Relaxed structures: P63/mmc Nb2AlC(10-10) on P4/mcc NbTe4(110)

3 cells of Nb2AlC(10-10) on 2 of NbTe4(110), with [1-210] along [1-10]; the film is strained by −0.3% and −1.0% in the plane and +0.7% along its normal. The learned potential PET-MAD placed the film on the substrate, for up to three pairs of terminations. DFT then relaxed up to 6 Å on each side of the interface, with the rest of the substrate held and the rest of the film rigid, and the same atoms of each slab alone.

The interface (30 Al, 30 C, 72 Nb and 48 Te atoms), relaxed in r2SCAN+rVV10:
180
Lattice="0 9.2626 0 -13.789 0 0 0 0 43.2" pbc="T T F"
Te -10.34 0.589 7.526
Te -3.445 0.589 7.526
Te -6.894 8.68 7.534
Te 0.001 8.68 7.534
Te -13.785 1.968 8.512
Te -6.89 1.968 8.512
Te -10.343 7.304 8.514
Te -3.449 7.304 8.514
Nb -12.062 0.001 9.762
Nb -8.613 0.002 9.761
Nb -5.168 0.001 9.762
Nb -1.718 0.002 9.761
Te -10.341 2.227 10.441
Te -3.446 2.227 10.441
Te -13.788 7.031 10.446
Te -6.893 7.031 10.446
Te -6.896 0.85 11.934
Te -0.001 0.85 11.934
Te -10.341 8.408 11.937
Te -3.446 8.408 11.937
Te -6.896 3.738 12.011
Te -0.001 3.738 12.011
Te -10.344 5.525 12.011
Te -3.45 5.525 12.011
Te -10.342 2.468 13.355
Te -3.447 2.468 13.355
Te -6.895 6.794 13.355
Te 0 6.794 13.355
Nb -12.065 4.631 14.204
Nb -8.618 4.631 14.204
Nb -5.171 4.631 14.204
Nb -1.724 4.631 14.204
Te -6.895 2.468 15.053
Te 0 2.468 15.053
Te -10.342 6.794 15.053
Te -3.447 6.794 15.053
Te -6.911 5.506 16.332
Te -3.442 3.742 16.356
Te -10.354 3.784 16.364
Te -13.768 5.474 16.37
Te -10.42 0.906 16.511
Te -7.067 8.435 16.576
Te -13.571 8.363 16.663
Te -3.361 0.787 16.831
Te -6.817 2.367 17.853
Te -0.01 2.254 18.063
Te -10.29 7.083 18.144
Te -3.419 7.261 18.078
Nb -5.498 9.226 18.614
Nb -8.787 0.191 18.681
Nb -1.263 9.149 18.833
Nb -11.908 0.114 18.855
Te -10.343 2.304 19.703
Te -3.335 0.901 20.34
Te -2.786 4.278 20.283
Te -6.318 6.943 20.365
Te -0.404 6.963 20.379
Te -6.994 1.178 20.584
Te -10.243 8.227 20.905
Te -13.565 1.115 21.075
Al -4.652 4.125 22.104
Nb -1.749 8.647 22.252
Al -4.343 7.326 22.389
Nb -2.208 2.509 22.629
Nb -2.145 5.638 22.642
Nb -6.921 8.651 22.708
Al -4.46 0.774 22.836
Nb -6.867 5.623 22.791
Nb -6.81 2.538 22.906
C -8.145 4.077 23.509
C -0.962 4.055 23.506
C -8.152 0.971 23.578
C -1.034 0.965 23.584
C -8.173 7.134 23.577
C -0.912 7.139 23.561
Nb -13.683 2.504 24.491
Nb -9.265 2.525 24.488
Nb -13.643 5.584 24.514
Nb -9.291 5.59 24.496
Al -4.545 5.602 24.498
Nb -13.655 8.701 24.504
Nb -9.284 8.699 24.471
Al -4.551 2.668 24.618
Al -4.631 8.564 24.971
Nb -2.405 0.959 25.277
Nb -2.324 4.057 25.321
Nb -2.319 7.131 25.307
Al -11.476 0.991 25.423
Nb -6.788 0.979 25.379
Al -11.48 4.027 25.43
Nb -6.817 4.087 25.405
Al -11.476 7.144 25.44
Nb -6.856 7.126 25.379
C -1.149 2.497 26.244
C -8.056 2.514 26.272
C -8.091 5.605 26.286
C -1.117 5.603 26.26
C -8.068 8.691 26.265
C -1.134 8.695 26.251
Nb -13.712 0.967 27.18
Nb -9.268 0.966 27.192
Al -4.583 1.012 27.242
Nb -13.701 4.048 27.201
Nb -9.273 4.053 27.207
Al -4.574 4.065 27.156
Nb -13.701 7.148 27.195
Al -4.581 7.061 27.232
Nb -9.279 7.152 27.207
Al -11.484 2.513 28.072
Nb -6.799 2.522 28.061
Nb -2.375 2.497 28.065
Al -11.484 5.601 28.072
Nb -6.799 5.61 28.061
Nb -2.375 5.584 28.065
Al -11.484 8.688 28.072
Nb -6.799 8.697 28.061
Nb -2.375 8.672 28.065
C -8.036 0.966 28.965
C -1.143 0.966 28.966
C -8.036 4.053 28.965
C -1.143 4.054 28.966
C -8.036 7.141 28.965
C -1.143 7.141 28.966
Nb -13.694 2.521 29.866
Nb -9.271 2.496 29.87
Al -4.59 2.519 29.862
Nb -13.694 5.609 29.866
Nb -9.271 5.583 29.87
Al -4.59 5.606 29.862
Nb -13.694 8.696 29.866
Nb -9.271 8.671 29.87
Al -4.59 8.694 29.862
Nb -6.794 0.965 30.731
Nb -2.381 0.968 30.736
Nb -6.794 4.053 30.731
Nb -2.381 4.055 30.736
Nb -6.794 7.141 30.731
Nb -2.381 7.143 30.736
Al -11.485 0.967 30.786
Al -11.485 4.055 30.786
Al -11.485 7.142 30.786
C -8.005 2.509 31.64
C -1.171 2.512 31.64
C -8.005 5.596 31.64
C -1.171 5.599 31.64
C -8.005 8.684 31.64
C -1.171 8.687 31.64
Al -4.592 0.973 32.458
Al -4.592 4.061 32.458
Al -4.592 7.148 32.458
Nb -13.72 0.968 32.553
Nb -9.246 0.964 32.554
Nb -13.72 4.055 32.553
Nb -9.246 4.052 32.554
Nb -13.72 7.143 32.553
Nb -9.246 7.139 32.554
Al -11.484 2.513 33.37
Nb -6.794 2.509 33.417
Nb -2.382 2.513 33.421
Al -11.484 5.601 33.37
Nb -6.794 5.596 33.417
Nb -2.382 5.6 33.421
Al -11.484 8.688 33.37
Nb -6.794 8.684 33.417
Nb -2.382 8.688 33.421
C -7.859 0.966 34.454
C -1.316 0.969 34.459
C -7.859 4.053 34.454
C -1.316 4.057 34.459
C -7.859 7.141 34.454
C -1.316 7.144 34.459
Nb -13.773 2.512 35.062
Nb -9.196 2.51 35.055
Nb -13.773 5.6 35.062
Nb -9.196 5.598 35.055
Nb -13.773 8.687 35.062
Nb -9.196 8.685 35.055
Al -11.483 0.971 35.695
Al -11.483 4.058 35.695
Al -11.483 7.146 35.695

The strained slab of P63/mmc Nb2AlC(10-10) alone (30 Al, 30 C and 60 Nb atoms), relaxed in r2SCAN+rVV10:
120
Lattice="0 9.2626 0 -13.789 0 0 0 0 26.88" pbc="T T F"
Al -4.594 0.952 6.426
Al -4.594 4.04 6.426
Al -4.594 7.127 6.426
Nb -6.787 2.496 7.322
Nb -2.4 2.496 7.321
Nb -6.787 5.583 7.322
Nb -2.4 5.583 7.321
Nb -6.787 8.671 7.322
Nb -2.4 8.671 7.321
C -8.136 0.953 7.934
C -1.051 0.951 7.935
C -8.136 4.04 7.934
C -1.051 4.038 7.935
C -8.136 7.128 7.934
C -1.051 7.126 7.935
Nb -13.723 2.493 8.932
Nb -9.253 2.497 8.931
Nb -13.723 5.581 8.932
Nb -9.253 5.585 8.931
Nb -13.723 8.668 8.932
Nb -9.253 8.672 8.931
Al -4.593 2.494 9.046
Al -4.593 5.582 9.046
Al -4.593 8.669 9.046
Al -11.488 0.952 9.839
Al -11.488 4.039 9.839
Al -11.488 7.127 9.839
Nb -2.348 0.949 9.865
Nb -6.839 0.954 9.864
Nb -6.839 4.041 9.864
Nb -2.348 4.036 9.865
Nb -6.839 7.129 9.864
Nb -2.348 7.124 9.865
C -8.085 2.497 10.741
C -1.102 2.493 10.742
C -8.085 5.585 10.741
C -1.102 5.58 10.742
C -8.085 8.672 10.741
C -1.102 8.668 10.742
Al -4.592 0.951 11.612
Al -4.592 4.038 11.613
Al -4.592 7.126 11.613
Nb -13.688 0.949 11.661
Nb -9.288 0.953 11.662
Nb -13.688 4.037 11.661
Nb -9.288 4.041 11.662
Nb -13.688 7.124 11.661
Nb -9.288 7.128 11.662
Al -11.489 2.498 12.544
Nb -6.804 2.507 12.534
Nb -2.38 2.481 12.538
Al -11.489 5.585 12.544
Nb -6.804 5.595 12.534
Nb -2.38 5.569 12.538
Al -11.489 8.673 12.544
Nb -6.804 8.682 12.534
Nb -2.38 8.656 12.538
C -8.041 0.951 13.438
C -1.147 0.951 13.439
C -8.041 4.038 13.438
C -1.147 4.038 13.439
C -8.041 7.126 13.438
C -1.147 7.126 13.439
Nb -13.699 2.506 14.339
Nb -9.276 2.48 14.343
Al -4.595 2.504 14.334
Nb -13.699 5.594 14.339
Nb -9.276 5.568 14.343
Al -4.595 5.591 14.334
Nb -13.699 8.681 14.339
Nb -9.276 8.655 14.343
Al -4.595 8.679 14.334
Nb -6.799 0.95 15.203
Nb -2.386 0.953 15.208
Nb -6.799 4.038 15.203
Nb -2.386 4.04 15.208
Nb -6.799 7.125 15.203
Nb -2.386 7.128 15.208
Al -11.49 0.952 15.259
Al -11.49 4.04 15.259
Al -11.49 7.127 15.259
C -8.01 2.494 16.112
C -1.176 2.497 16.112
C -8.01 5.581 16.112
C -1.176 5.584 16.112
C -8.01 8.669 16.112
C -1.176 8.672 16.112
Al -4.597 0.958 16.931
Al -4.597 4.045 16.931
Al -4.597 7.133 16.931
Nb -9.251 0.949 17.027
Nb -13.725 0.953 17.026
Nb -13.725 4.04 17.026
Nb -9.251 4.037 17.027
Nb -13.725 7.128 17.026
Nb -9.251 7.124 17.027
Al -11.489 2.498 17.843
Al -11.489 5.585 17.843
Al -11.489 8.673 17.843
Nb -6.799 2.494 17.89
Nb -2.387 2.497 17.893
Nb -6.799 5.581 17.89
Nb -2.387 5.585 17.893
Nb -6.799 8.669 17.89
Nb -2.387 8.672 17.893
C -7.864 0.951 18.926
C -1.321 0.954 18.931
C -7.864 4.038 18.926
C -1.321 4.042 18.931
C -7.864 7.125 18.926
C -1.321 7.129 18.931
Nb -13.778 2.497 19.534
Nb -9.201 2.495 19.527
Nb -13.778 5.585 19.534
Nb -9.201 5.582 19.527
Nb -13.778 8.672 19.534
Nb -9.201 8.67 19.527
Al -11.488 0.955 20.168
Al -11.488 4.043 20.168
Al -11.488 7.131 20.168
